Relaxed structures from a DFT study of the aqueous cleavage of the Si-Cl bond of SiCl2(OH)-Cl by acid hydrolysis with H3O⁺; 3 further explicit waters

They can include metastable forms and fragments. Learned potentials proposed many of the starting structures.

The reactants' complex (3 Cl, 10 H, 5 O and 1 Si atoms, charge +1, singlet), relaxed in B3LYP-D4 in a continuum of water:
19
pbc="F F F"
O -0.956 -1.238 -0.519
Si -1.249 -0.804 -2.039
Cl -3.25 -0.513 -2.371
Cl -0.574 -2.307 -3.247
Cl -0.271 0.927 -2.536
O 2.345 0.832 0.402
O -1.688 0.246 1.492
O 0.311 2.107 1.101
O 1.701 -1.6 0.287
H -1.281 -0.683 0.262
H 0.022 2.719 0.406
H 2.106 -0.188 0.35
H 3.028 0.95 1.086
H -1.627 -0.203 2.352
H -2.601 0.575 1.437
H 1.484 1.375 0.695
H -0.445 1.487 1.246
H 0.76 -1.604 0.001
H 2.184 -2.079 -0.406

The products' complex (3 Cl, 10 H, 5 O and 1 Si atoms, charge +1, singlet), relaxed in B3LYP-D4 in a continuum of water:
19
pbc="F F F"
O 1.302 1.065 0.09
Si 1.186 1.065 1.71
Cl 2.653 -0.16 2.427
Cl 1.443 2.938 2.489
Cl -0.875 2.439 -1.4
O 1.426 -1.132 -1.308
O -0.297 0.495 2.086
O -1.026 -1.901 -1.283
O -2.006 0.128 0.052
H 0.639 1.613 -0.448
H 1.435 -0.264 -0.781
H 1.729 -0.944 -2.217
H -1.425 -1.999 -2.166
H -1.471 0.174 0.897
H -0.625 0.463 3.001
H 0.454 -1.469 -1.348
H -1.14 -2.763 -0.844
H -1.714 0.945 -0.499
H -1.687 -0.692 -0.456

An intermediate (3 Cl, 10 H, 5 O and 1 Si atoms, charge +1, singlet), relaxed in B3LYP-D4 in a continuum of water:
19
pbc="F F F"
O -0.565 1.262 -1.016
Si -1.447 1.423 0.39
Cl -2.556 3.163 -0.406
Cl -3.19 0.298 0.675
Cl -0.672 2.509 2.004
O 1.244 -0.563 -1.448
O -0.473 -2.27 -0.448
O -0.501 -0.056 1.055
O 2.165 0.044 0.935
H -0.76 1.905 -1.717
H 1.806 -0.391 -0.626
H 0.57 0.196 -1.42
H 0.683 -1.368 -1.207
H -1.254 -2.49 -0.982
H -0.196 -3.1 -0.025
H -0.624 -0.923 0.567
H 0.492 0.051 1.15
H 2.615 0.899 1.041
H 2.664 -0.589 1.477

An intermediate (3 Cl, 10 H, 5 O and 1 Si atoms, charge +1, singlet), relaxed in B3LYP-D4 in a continuum of water:
19
pbc="F F F"
O -1.366 0.587 1.395
Si -0.796 1.877 0.492
Cl -2.014 3.564 0.25
Cl 0.067 2.773 2.469
Cl -1.521 0.918 -1.348
O 0.759 1.903 -0.129
O 1.926 0.032 -1.406
O 0.85 -2.222 -0.711
O -1.221 -1.89 0.815
H -1.215 0.673 2.353
H 1.428 0.797 -0.926
H -2.019 -2.193 0.343
H 1.418 2.308 0.463
H 1.504 -0.863 -1.148
H 1.829 0.152 -2.37
H 0.594 -2.723 -1.507
H 1.509 -2.779 -0.258
H -1.318 -0.884 1.019
H -0.413 -2.032 0.204
